Relaxed structures: R32 Ni3S2(10-11) on Fm-3m CaF2(110)

4 cells of Ni3S2(10-11) on 3 of CaF2(110), with [1-210] along [001]; the film is strained by +0.7% and −4.1% in the plane and +2.1% along its normal. The learned potential PET-MAD placed the film on the substrate, for up to three pairs of terminations. DFT then relaxed up to 6 Å on each side of the interface, with the rest of the substrate held and the rest of the film rigid, and the same atoms of each slab alone.

The interface (30 Ca, 60 F, 36 Ni and 24 S atoms), relaxed in r2SCAN+rVV10:
150
Lattice="0 5.4269 0 -11.5121 0 0 0 0 44.8" pbc="T T F"
F -11.509 1.426 7.28
F -7.672 1.426 7.28
F -3.835 1.426 7.28
F -11.509 4 7.288
F -7.671 4 7.288
F -3.834 4 7.288
Ca -9.591 2.713 7.468
Ca -5.753 2.713 7.468
Ca -1.916 2.713 7.468
Ca -11.511 0 9.139
Ca -7.673 0 9.139
Ca -3.836 0 9.139
F -9.591 1.349 9.243
F -5.754 1.349 9.243
F -1.917 1.349 9.243
F -9.591 4.078 9.244
F -5.754 4.078 9.244
F -1.916 4.078 9.244
F -11.511 1.355 11.126
F -7.673 1.355 11.126
F -3.836 1.355 11.126
F -7.674 4.071 11.127
F -3.836 4.071 11.127
F 0.001 4.071 11.127
Ca -9.593 2.713 11.162
Ca -5.755 2.713 11.162
Ca -1.918 2.713 11.162
Ca -7.675 0 13.056
Ca -3.837 0 13.056
Ca 0 0 13.056
F -9.593 1.357 13.056
F -5.756 1.357 13.056
F -1.919 1.357 13.056
F -9.593 4.07 13.056
F -5.756 4.07 13.056
F -1.919 4.07 13.056
F -7.675 1.357 14.975
F -3.837 1.357 14.975
F 0 1.357 14.975
Ca -9.593 2.713 14.975
Ca -5.756 2.713 14.975
Ca -1.919 2.713 14.975
F -7.675 4.07 14.975
F -3.837 4.07 14.975
F 0 4.07 14.975
Ca -7.675 0 16.893
Ca -3.837 0 16.893
Ca 0 0 16.893
F -9.593 1.357 16.893
F -5.756 1.357 16.893
F -1.919 1.357 16.893
F -9.593 4.07 16.893
F -5.756 4.07 16.893
F -1.919 4.07 16.893
F -7.675 1.357 18.812
F -3.837 1.357 18.812
F 0 1.357 18.812
Ca -9.593 2.713 18.812
Ca -5.756 2.713 18.812
Ca -1.919 2.713 18.812
F -7.675 4.07 18.812
F -3.837 4.07 18.812
F 0 4.07 18.812
Ca -7.683 0.007 20.709
Ca -3.825 0 20.709
F -9.552 1.359 20.75
F -5.756 1.37 20.697
F -9.628 4.069 20.733
F -5.743 4.093 20.72
F -1.901 4.056 20.722
Ca -0.005 5.415 20.721
F -1.955 1.359 20.767
F -11.504 1.322 22.59
Ca -5.747 2.772 22.59
F -7.713 4.059 22.566
F -3.755 4.051 22.596
F -3.965 1.34 22.691
F -7.536 1.353 22.706
Ca -9.598 2.691 22.709
Ca -1.921 2.654 22.724
F -0.058 4.026 22.686
F -5.756 4.147 24.327
F -1.881 1.144 24.39
F -9.621 1.225 24.421
Ca -11.485 5.354 24.482
Ca -7.685 5.38 24.46
Ca -3.834 5.368 24.47
F -9.545 4.055 24.564
F -2.037 3.991 24.829
F -5.674 1.188 25.184
S -8.728 0.784 27.239
S -2.992 0.77 27.185
Ni -5.119 1.478 27.169
S -5.936 3.515 27.215
S -0.075 3.513 27.161
Ni -2.162 4.168 27.156
Ni -10.737 1.571 27.355
Ni -7.951 4.229 27.38
Ni -1.472 2.044 28.189
Ni -4.377 4.748 28.155
Ni -7.254 2.065 28.27
Ni -10.133 4.775 28.267
S -5.74 0.785 29.226
Ni -3.632 1.429 29.242
S -2.878 3.49 29.186
S -0.02 0.771 29.272
S -8.659 3.476 29.326
Ni -6.47 4.149 29.334
Ni -0.761 4.144 29.264
Ni -9.359 1.416 29.355
S -8.69 0.768 31.329
S -2.944 0.778 31.284
Ni -10.837 1.436 31.292
Ni -5.058 1.441 31.272
S -5.807 3.488 31.314
S -0.074 3.492 31.292
Ni -2.202 4.148 31.259
Ni -7.939 4.152 31.305
Ni -7.224 2.051 32.326
Ni -1.468 2.051 32.326
Ni -10.102 4.764 32.326
Ni -4.346 4.764 32.326
S -11.511 0.776 33.343
S -5.754 0.776 33.343
S -8.633 3.489 33.343
S -2.876 3.489 33.343
Ni -9.381 1.441 33.366
Ni -3.625 1.441 33.366
Ni -6.503 4.155 33.366
Ni -0.747 4.155 33.366
Ni -10.869 1.429 35.347
Ni -5.113 1.429 35.347
Ni -7.991 4.142 35.347
Ni -2.235 4.142 35.347
S -8.701 0.781 35.383
S -2.945 0.781 35.383
S -5.823 3.494 35.383
S -0.067 3.494 35.383
Ni -7.205 2.072 36.445
Ni -1.45 2.072 36.445
Ni -10.084 4.785 36.445
Ni -4.327 4.785 36.445
Ni -9.413 1.574 37.324
Ni -3.657 1.574 37.324
Ni -6.535 4.287 37.324
Ni -0.779 4.287 37.324
S -11.438 0.818 37.482
S -5.682 0.818 37.482
S -8.56 3.532 37.482
S -2.804 3.532 37.482

The strained slab of R32 Ni3S2(10-11) alone (36 Ni and 24 S atoms), relaxed in r2SCAN+rVV10:
60
Lattice="0 5.4269 0 -11.5121 0 0 0 0 24" pbc="T T F"
S -8.755 0.817 6.822
S -2.999 0.817 6.822
S -5.877 3.53 6.822
S -0.121 3.53 6.822
Ni -10.774 1.572 7.008
Ni -5.018 1.572 7.008
Ni -7.896 4.285 7.008
Ni -2.14 4.285 7.008
Ni -7.237 2.068 7.888
Ni -1.481 2.068 7.888
Ni -10.115 4.782 7.888
Ni -4.359 4.782 7.888
S -11.509 0.778 8.939
S -5.753 0.778 8.938
S -8.631 3.492 8.939
S -2.875 3.492 8.939
Ni -9.342 1.427 8.985
Ni -3.586 1.427 8.985
Ni -6.464 4.141 8.985
Ni -0.708 4.141 8.985
S -8.679 0.773 10.983
S -2.923 0.773 10.983
Ni -10.81 1.435 10.963
Ni -5.054 1.435 10.963
S -5.801 3.487 10.983
S -0.045 3.487 10.983
Ni -7.932 4.149 10.963
Ni -2.176 4.149 10.963
Ni -7.21 2.05 12.005
Ni -1.454 2.05 12.005
Ni -10.088 4.763 12.005
Ni -4.332 4.763 12.005
S -11.496 0.774 13.022
S -5.74 0.774 13.022
Ni -9.367 1.44 13.045
Ni -3.611 1.44 13.045
S -8.618 3.488 13.022
S -2.862 3.488 13.022
Ni -6.489 4.153 13.045
Ni -0.733 4.153 13.045
Ni -10.855 1.427 15.026
Ni -5.099 1.427 15.026
Ni -7.977 4.141 15.026
Ni -2.221 4.141 15.026
S -8.687 0.78 15.062
S -2.931 0.78 15.062
S -5.809 3.493 15.062
S -0.053 3.493 15.062
Ni -7.191 2.071 16.124
Ni -1.435 2.071 16.124
Ni -10.069 4.784 16.124
Ni -4.313 4.784 16.124
Ni -9.399 1.572 17.003
Ni -3.643 1.572 17.003
Ni -6.521 4.286 17.003
Ni -0.765 4.286 17.003
S -11.424 0.817 17.16
S -5.668 0.817 17.16
S -8.546 3.53 17.16
S -2.789 3.53 17.16
